Relaxed structures from a DFT study of cyclo[CH(CH(CH3)2)CH2CH2CH(CH3)CH2CH2] adsorbed on Ru(10-11)

They can include metastable forms and reference structures, such as a clean host or a free molecule. Learned potentials proposed many of the starting structures, and made any amorphous part.

A slab (C10H20Ru96), relaxed in rev-vdW-DF2 with the first 48 atoms held:
126
Lattice="12.7002 0 0 -2.2867 12.4927 0 0 0 25" pbc="T T F"
Ru -0.196 1.928 6
Ru 6.154 1.928 6
Ru 1.54 4.01 6
Ru 7.89 4.01 6
Ru 3.275 6.092 6
Ru 9.625 6.092 6
Ru -1.339 8.174 6
Ru 5.011 8.174 6
Ru 0.396 10.256 6
Ru 6.746 10.256 6
Ru 2.132 12.338 6
Ru 8.482 12.338 6
Ru 2.401 1.528 6.343
Ru 8.751 1.528 6.343
Ru 4.136 3.61 6.343
Ru 10.486 3.61 6.343
Ru -0.478 5.692 6.343
Ru 5.872 5.692 6.343
Ru 1.257 7.774 6.343
Ru 7.607 7.774 6.343
Ru 2.993 9.856 6.343
Ru 9.343 9.856 6.343
Ru -1.622 11.938 6.343
Ru 4.728 11.938 6.343
Ru 4.419 1.61 8.058
Ru 10.769 1.61 8.058
Ru -0.196 3.692 8.058
Ru 6.154 3.692 8.058
Ru 1.54 5.774 8.058
Ru 7.89 5.774 8.058
Ru 3.275 7.856 8.058
Ru 9.625 7.856 8.058
Ru -1.339 9.939 8.058
Ru 5.011 9.939 8.058
Ru 0.396 12.021 8.058
Ru 6.746 12.021 8.058
Ru 0.665 1.21 8.401
Ru 7.015 1.21 8.401
Ru 2.401 3.292 8.401
Ru 8.751 3.292 8.401
Ru 4.136 5.374 8.401
Ru 10.486 5.374 8.401
Ru -0.478 7.456 8.401
Ru 5.872 7.456 8.401
Ru 1.257 9.539 8.401
Ru 7.607 9.539 8.401
Ru 2.993 11.621 8.401
Ru 9.343 11.621 8.401
Ru 2.675 1.296 10.154
Ru 9.027 1.298 10.153
Ru 4.414 3.378 10.155
Ru 10.761 3.38 10.152
Ru -0.204 5.466 10.155
Ru 6.151 5.462 10.155
Ru 1.531 7.544 10.158
Ru 7.885 7.545 10.153
Ru 3.265 9.627 10.155
Ru 9.618 9.628 10.151
Ru -1.347 11.708 10.153
Ru 5.005 11.709 10.152
Ru 5.273 0.898 10.482
Ru 11.622 0.9 10.482
Ru 0.657 2.985 10.485
Ru 7.009 2.979 10.482
Ru 2.393 5.065 10.484
Ru 8.745 5.062 10.482
Ru 4.126 7.145 10.485
Ru 10.483 7.143 10.484
Ru -0.482 9.225 10.489
Ru 5.862 9.227 10.48
Ru 1.25 11.305 10.486
Ru 7.601 11.309 10.481
Ru 0.967 0.959 12.146
Ru 7.318 0.959 12.146
Ru 2.709 3.037 12.143
Ru 9.05 3.04 12.146
Ru 4.448 5.114 12.143
Ru 10.779 5.117 12.141
Ru 6.176 7.203 12.146
Ru 7.907 9.288 12.145
Ru 3.299 11.376 12.143
Ru 9.641 11.372 12.146
Ru -0.187 7.204 12.155
Ru 1.567 9.294 12.161
Ru 3.536 0.582 12.429
Ru 9.886 0.58 12.428
Ru 5.274 2.661 12.429
Ru 11.614 2.655 12.425
Ru 0.66 4.724 12.435
Ru 7.012 4.745 12.43
Ru 2.42 6.818 12.436
Ru 8.744 6.827 12.429
Ru 4.15 8.919 12.423
Ru 10.47 8.915 12.421
Ru -0.493 10.998 12.425
Ru 5.868 10.995 12.426
H 1.443 9.075 14.392
H 0.701 4.81 14.465
H 2.405 6.732 14.531
H -0.195 7.249 14.459
H 3.679 9.062 15.406
C 1.484 9.148 15.521
H -0.577 9.916 15.547
H 12.103 3.007 15.579
C 0.651 4.788 15.604
H 11.283 5.428 15.564
C -0.168 7.196 15.583
H 3.01 10.694 15.551
H 0.682 11.164 15.559
H 1.15 2.669 15.66
H 2.809 4.618 15.722
C 2.296 6.721 15.659
H -0.982 7.854 15.922
C 2.88 9.653 15.883
C 0.421 10.163 15.938
C 0.359 3.351 16.007
C -0.458 5.757 16.001
H 3.281 7.038 16.031
C 1.199 7.721 16.04
C 2.01 5.285 16.087
H 3.039 9.62 16.974
H 0.351 10.228 17.038
H 0.287 3.269 17.104
H -0.579 5.71 17.101
H 2.028 5.229 17.193
H 1.185 7.778 17.151

A slab (C10H20Ru96), relaxed in rev-vdW-DF2 with the first 48 atoms held:
126
Lattice="12.7002 0 0 -2.2867 12.4927 0 0 0 25" pbc="T T F"
Ru -0.196 1.928 6
Ru 6.154 1.928 6
Ru 1.54 4.01 6
Ru 7.89 4.01 6
Ru 3.275 6.092 6
Ru 9.625 6.092 6
Ru -1.339 8.174 6
Ru 5.011 8.174 6
Ru 0.396 10.256 6
Ru 6.746 10.256 6
Ru 2.132 12.338 6
Ru 8.482 12.338 6
Ru 2.401 1.528 6.343
Ru 8.751 1.528 6.343
Ru 4.136 3.61 6.343
Ru 10.486 3.61 6.343
Ru -0.478 5.692 6.343
Ru 5.872 5.692 6.343
Ru 1.257 7.774 6.343
Ru 7.607 7.774 6.343
Ru 2.993 9.856 6.343
Ru 9.343 9.856 6.343
Ru -1.622 11.938 6.343
Ru 4.728 11.938 6.343
Ru 4.419 1.61 8.058
Ru 10.769 1.61 8.058
Ru -0.196 3.692 8.058
Ru 6.154 3.692 8.058
Ru 1.54 5.774 8.058
Ru 7.89 5.774 8.058
Ru 3.275 7.856 8.058
Ru 9.625 7.856 8.058
Ru -1.339 9.939 8.058
Ru 5.011 9.939 8.058
Ru 0.396 12.021 8.058
Ru 6.746 12.021 8.058
Ru 0.665 1.21 8.401
Ru 7.015 1.21 8.401
Ru 2.401 3.292 8.401
Ru 8.751 3.292 8.401
Ru 4.136 5.374 8.401
Ru 10.486 5.374 8.401
Ru -0.478 7.456 8.401
Ru 5.872 7.456 8.401
Ru 1.257 9.539 8.401
Ru 7.607 9.539 8.401
Ru 2.993 11.621 8.401
Ru 9.343 11.621 8.401
Ru 2.679 1.298 10.155
Ru 9.026 1.301 10.155
Ru 4.414 3.381 10.153
Ru 10.76 3.38 10.158
Ru -0.207 5.463 10.155
Ru 6.146 5.463 10.151
Ru 1.534 7.545 10.153
Ru 7.882 7.544 10.153
Ru 3.268 9.626 10.153
Ru 9.618 9.625 10.154
Ru -1.344 11.706 10.155
Ru 5.003 11.709 10.153
Ru 5.273 0.898 10.482
Ru 11.622 0.901 10.484
Ru 0.655 2.981 10.485
Ru 7.011 2.979 10.484
Ru 2.39 5.063 10.48
Ru 8.747 5.061 10.488
Ru 4.129 7.145 10.481
Ru 10.479 7.141 10.486
Ru -0.485 9.226 10.482
Ru 5.864 9.228 10.482
Ru 1.251 11.307 10.482
Ru 7.599 11.314 10.485
Ru 0.977 0.951 12.143
Ru 7.307 0.952 12.141
Ru 2.704 3.039 12.146
Ru 4.435 5.124 12.145
Ru -0.173 7.212 12.143
Ru 6.169 7.208 12.146
Ru 1.56 9.287 12.146
Ru 7.909 9.288 12.146
Ru 3.292 11.368 12.146
Ru 9.651 11.366 12.143
Ru 9.042 3.04 12.155
Ru 10.796 5.13 12.16
Ru 3.54 0.581 12.43
Ru 9.89 0.559 12.435
Ru 5.272 2.662 12.429
Ru 11.65 2.655 12.436
Ru 0.678 4.755 12.422
Ru 6.998 4.75 12.42
Ru 2.396 6.83 12.427
Ru 8.735 6.834 12.425
Ru 4.128 8.909 12.428
Ru 10.478 8.911 12.428
Ru -0.484 10.989 12.429
Ru 5.856 10.983 12.425
H 8.992 3.061 14.435
H 10.617 4.931 14.382
H 9.976 0.649 14.463
H 11.601 2.632 14.541
H 8.507 5.7 15.407
H 7.819 1.203 15.527
H 0.095 5.02 15.534
C 10.596 5.018 15.511
H 9.71 6.999 15.495
C 9.906 0.632 15.601
C 9.007 3.013 15.56
H -0.647 6.625 15.581
H 6.429 11.304 15.574
H 12.067 0.535 15.75
C 11.484 2.62 15.668
H 8.186 11.024 15.669
H 8.166 3.643 15.887
C -0.755 5.591 15.94
C 9.468 5.988 15.859
C 8.759 1.565 15.977
H -0.247 2.972 16.048
C 10.349 3.584 16.032
C 7.371 11.681 16.008
C 11.241 1.177 16.099
H -0.666 5.6 17.04
H 9.325 6.051 16.952
H 8.623 1.517 17.076
H 10.318 3.646 17.143
H 7.293 11.601 17.105
H 11.244 1.128 17.206

A slab (C10H20Ru96), relaxed in rev-vdW-DF2 with the first 48 atoms held:
126
Lattice="12.7002 0 0 -2.2867 12.4927 0 0 0 25" pbc="T T F"
Ru -0.196 1.928 6
Ru 6.154 1.928 6
Ru 1.54 4.01 6
Ru 7.89 4.01 6
Ru 3.275 6.092 6
Ru 9.625 6.092 6
Ru -1.339 8.174 6
Ru 5.011 8.174 6
Ru 0.396 10.256 6
Ru 6.746 10.256 6
Ru 2.132 12.338 6
Ru 8.482 12.338 6
Ru 2.401 1.528 6.343
Ru 8.751 1.528 6.343
Ru 4.136 3.61 6.343
Ru 10.486 3.61 6.343
Ru -0.478 5.692 6.343
Ru 5.872 5.692 6.343
Ru 1.257 7.774 6.343
Ru 7.607 7.774 6.343
Ru 2.993 9.856 6.343
Ru 9.343 9.856 6.343
Ru -1.622 11.938 6.343
Ru 4.728 11.938 6.343
Ru 4.419 1.61 8.058
Ru 10.769 1.61 8.058
Ru -0.196 3.692 8.058
Ru 6.154 3.692 8.058
Ru 1.54 5.774 8.058
Ru 7.89 5.774 8.058
Ru 3.275 7.856 8.058
Ru 9.625 7.856 8.058
Ru -1.339 9.939 8.058
Ru 5.011 9.939 8.058
Ru 0.396 12.021 8.058
Ru 6.746 12.021 8.058
Ru 0.665 1.21 8.401
Ru 7.015 1.21 8.401
Ru 2.401 3.292 8.401
Ru 8.751 3.292 8.401
Ru 4.136 5.374 8.401
Ru 10.486 5.374 8.401
Ru -0.478 7.456 8.401
Ru 5.872 7.456 8.401
Ru 1.257 9.539 8.401
Ru 7.607 9.539 8.401
Ru 2.993 11.621 8.401
Ru 9.343 11.621 8.401
Ru 2.676 1.298 10.152
Ru 9.028 1.295 10.155
Ru 4.411 3.383 10.155
Ru 10.765 3.38 10.155
Ru -0.201 5.463 10.153
Ru 6.144 5.463 10.159
Ru 1.531 7.546 10.151
Ru 7.879 7.545 10.155
Ru 3.266 9.627 10.15
Ru 9.619 9.627 10.153
Ru -1.346 11.708 10.153
Ru 5.004 11.707 10.155
Ru 5.271 0.903 10.486
Ru 11.624 0.897 10.482
Ru 0.659 2.98 10.481
Ru 7.007 2.983 10.484
Ru 2.397 5.062 10.485
Ru 8.741 5.063 10.484
Ru 4.132 7.143 10.487
Ru 10.476 7.145 10.48
Ru -0.486 9.227 10.481
Ru 5.865 9.222 10.485
Ru 1.249 11.311 10.482
Ru 7.601 11.308 10.482
Ru 0.964 0.957 12.145
Ru 7.324 0.954 12.143
Ru 2.693 3.034 12.141
Ru 9.063 3.032 12.142
Ru 10.79 5.121 12.146
Ru -0.18 7.206 12.145
Ru 1.554 9.29 12.146
Ru 7.914 9.293 12.143
Ru 3.293 11.371 12.147
Ru 9.646 11.369 12.146
Ru 4.426 5.121 12.155
Ru 6.18 7.213 12.162
Ru 3.528 0.573 12.426
Ru 9.889 0.578 12.428
Ru 5.275 2.643 12.435
Ru 11.626 2.663 12.43
Ru 0.658 4.745 12.429
Ru 7.035 4.734 12.433
Ru 2.385 6.833 12.422
Ru 8.763 6.836 12.423
Ru 4.119 8.918 12.42
Ru 10.482 8.912 12.428
Ru -0.487 10.991 12.428
Ru 5.863 10.99 12.428
H 5.926 7.141 14.353
H 5.409 2.828 14.477
H 6.997 4.743 14.493
H 4.381 5.07 14.47
H 7.047 9.075 15.448
H 7.548 2.205 15.52
H 8.049 6.711 15.519
H 3.772 7.21 15.535
C 5.937 7.202 15.486
H 5.279 9.278 15.465
C 5.431 2.788 15.615
C 6.933 4.861 15.619
C 4.44 5.152 15.591
H 6.415 0.857 15.693
H 4.054 1.115 15.73
H 3.234 2.683 15.651
C 6.109 8.668 15.859
C 6.609 1.896 16
H 7.786 4.282 15.999
H 3.472 4.779 15.957
C 7.104 6.338 15.956
C 4.607 6.623 15.96
C 4.111 2.164 16.062
C 5.595 4.259 16.061
H 6.131 8.789 16.955
H 6.757 1.906 17.093
H 7.205 6.445 17.054
H 4.543 6.736 17.06
H 4.037 2.172 17.163
H 5.591 4.254 17.174

A slab (C10H20Ru96), relaxed in rev-vdW-DF2 with the first 48 atoms held:
126
Lattice="12.7002 0 0 -2.2867 12.4927 0 0 0 25" pbc="T T F"
Ru -0.196 1.928 6
Ru 6.154 1.928 6
Ru 1.54 4.01 6
Ru 7.89 4.01 6
Ru 3.275 6.092 6
Ru 9.625 6.092 6
Ru -1.339 8.174 6
Ru 5.011 8.174 6
Ru 0.396 10.256 6
Ru 6.746 10.256 6
Ru 2.132 12.338 6
Ru 8.482 12.338 6
Ru 2.401 1.528 6.343
Ru 8.751 1.528 6.343
Ru 4.136 3.61 6.343
Ru 10.486 3.61 6.343
Ru -0.478 5.692 6.343
Ru 5.872 5.692 6.343
Ru 1.257 7.774 6.343
Ru 7.607 7.774 6.343
Ru 2.993 9.856 6.343
Ru 9.343 9.856 6.343
Ru -1.622 11.938 6.343
Ru 4.728 11.938 6.343
Ru 4.419 1.61 8.058
Ru 10.769 1.61 8.058
Ru -0.196 3.692 8.058
Ru 6.154 3.692 8.058
Ru 1.54 5.774 8.058
Ru 7.89 5.774 8.058
Ru 3.275 7.856 8.058
Ru 9.625 7.856 8.058
Ru -1.339 9.939 8.058
Ru 5.011 9.939 8.058
Ru 0.396 12.021 8.058
Ru 6.746 12.021 8.058
Ru 0.665 1.21 8.401
Ru 7.015 1.21 8.401
Ru 2.401 3.292 8.401
Ru 8.751 3.292 8.401
Ru 4.136 5.374 8.401
Ru 10.486 5.374 8.401
Ru -0.478 7.456 8.401
Ru 5.872 7.456 8.401
Ru 1.257 9.539 8.401
Ru 7.607 9.539 8.401
Ru 2.993 11.621 8.401
Ru 9.343 11.621 8.401
Ru 2.674 1.298 10.151
Ru 9.027 1.299 10.153
Ru 4.413 3.379 10.152
Ru 10.761 3.38 10.152
Ru -0.205 5.461 10.15
Ru 6.15 5.461 10.153
Ru 1.532 7.545 10.158
Ru 7.885 7.544 10.154
Ru 3.267 9.626 10.158
Ru 9.62 9.627 10.154
Ru -1.345 11.708 10.155
Ru 5.002 11.709 10.158
Ru 5.271 0.898 10.486
Ru 11.623 0.897 10.482
Ru 0.658 2.98 10.48
Ru 7.008 2.979 10.482
Ru 2.393 5.064 10.479
Ru 8.745 5.062 10.482
Ru 4.129 7.145 10.482
Ru 10.479 7.145 10.482
Ru -0.485 9.23 10.489
Ru 5.863 9.226 10.481
Ru 1.25 11.306 10.491
Ru 7.6 11.309 10.481
Ru 0.955 0.967 12.141
Ru 7.322 0.96 12.146
Ru 9.052 3.041 12.146
Ru 2.699 3.054 12.139
Ru 4.443 5.123 12.143
Ru 10.787 5.122 12.145
Ru -0.186 7.196 12.14
Ru 6.179 7.202 12.145
Ru 7.909 9.286 12.145
Ru 9.64 11.369 12.145
Ru 1.564 9.272 12.165
Ru 3.303 11.369 12.155
Ru 3.538 0.592 12.432
Ru 9.89 0.58 12.429
Ru 5.277 2.673 12.426
Ru 11.622 2.661 12.428
Ru 0.655 4.74 12.425
Ru 7.012 4.746 12.429
Ru 2.401 6.804 12.427
Ru 8.746 6.827 12.43
Ru 4.147 8.901 12.423
Ru 10.473 8.905 12.429
Ru -0.49 10.996 12.437
Ru 5.872 10.991 12.427
H 1.396 9.052 14.354
H 3.46 0.764 14.456
H 2.645 11.324 14.489
H -0.032 11.113 14.572
H 2.462 7.01 15.227
H 0.692 6.897 15.437
H 3.607 9.297 15.444
H 5.625 1.313 15.531
C 1.471 8.932 15.481
C 3.48 0.834 15.595
H 1.292 1.033 15.572
H 2.175 2.566 15.618
H 4.546 2.723 15.564
C 2.6 11.203 15.604
H -0.685 9.005 15.684
C 0.082 11.029 15.694
C 1.593 7.443 15.759
C 2.702 9.715 15.925
C 2.18 1.529 15.989
C 4.686 1.7 15.95
H 3.483 11.729 15.995
C 0.201 9.552 16.051
H -0.845 11.45 16.109
C 1.304 11.87 16.087
H 1.743 7.256 16.836
H 4.799 1.77 17.046
H 2.836 9.573 17.015
H 2.079 1.559 17.087
H 0.21 9.44 17.153
H 1.333 11.909 17.198
